Crystal record: Sr2CdNBi (P4/mmm)

This crystal was built from Sr2CaNAs (Imma; itself a constructed crystal) by replacing As by Bi, then replacing Ca by Cd.

The geometry is from r2SCAN (VASP, 520 eV cutoff) under symmetry constraints. Single-point runs followed with TASK (VASP). Values from PBEsol (GPAW) and the machine-learned potential PET-MAD-S 1.6 follow a separate relaxation.

Computing times, on virtual CPUs of a shared Intel Xeon server
Method | k-points | One run
r2SCAN (VASP) | 7×7×7 | not given
r2SCAN (GPAW) | 7×7×7 | 2.9 min on 8 CPUs
PBEsol (GPAW) | 7×7×7 | 2.6 min on 2 CPUs
TASK (VASP) | 7×7×7 | not given
SCAN (VASP) | 7×7×7 | not given
HSE06 (VASP) | 4×4×4 | not given
PET-MAD-S 1.6 | n/a | under 1 s on 1 CPU
One run is the wall time to compute the 5-atom cell from scratch, at fixed geometry with those k-points, plus any analysis of its bands, orbitals and charges, which differs between methods.

TASK is a meta-GGA for band gaps, whose exchange depends strongly on the kinetic energy density, with LDA correlation. The density of states is a broadened average over interpolated bands, and can be 20% or more from the value at the Fermi level itself.

Property | r2SCAN | PBEsol | PET-MAD-S 1.6 | TASK
Formation energy (eV/atom) | −0.721 | −0.609 | −0.757 | n/a
Volume per atom (Å³) | 25.61 | 24.75 | 25.44 | n/a
Bulk modulus (GPa) | n/a | n/a | 53 | n/a
Density of states within 0.4 eV of E_F (states/eV per atom) | 0.16 | 0.20 | n/a | 0.12

It has no band gap in r2SCAN.

At 0 K, PET-MAD-S 1.6 finds no imaginary vibration in a supercell of 80 atoms.

The crystal is tetragonal (P4/mmm). Its primitive cell in fractional coordinates:
a, b, c = 5.323, 5.323, 4.519 Å; α, β, γ = 90°, 90°, 90°
N 0 0 0
Cd 0 0 0.5
Bi 0.5 0.5 0.5
Sr 0 0.5 0
Sr 0.5 0 0